Relaxed structures from a DFT study of a free-standing 0.44 nm diameter [0001] nanowire of TaN (P-6m2); 4 atoms per repeat

They can include metastable forms, forms that only their symmetry keeps from distorting, and reference structures, such as a clean host or a free molecule. Many lattices were held, and may come from another functional.

A wire (2 N and 2 Ta atoms), relaxed in PBEsol:
4
Lattice="2.8862 0 0 0 14.7 0 0 -7.35 12.7306" pbc="T F F"
N 1.47 3.332 4.451
Ta 0.026 3.801 5.545
N 1.468 4.239 7.281
Ta 0.025 3.328 8.183

A wire (2 N and 2 Ta atoms), relaxed in r2SCAN:
4
Lattice="2.8862 0 0 0 14.7 0 0 -7.35 12.7306" pbc="T F F"
N 1.443 3.406 4.426
Ta 0 3.789 5.544
N 1.443 4.241 7.332
Ta 0 3.264 8.159

A wire (2 N and 2 Ta atoms, net moment 0.6 μB), relaxed in r2SCAN:
4
Lattice="2.8862 0 0 0 14.7 0 0 -7.35 12.7306" pbc="T F F"
N 1.443 3.381 4.429
Ta 0 3.822 5.521
N 1.443 4.238 7.356
Ta 0 3.259 8.155
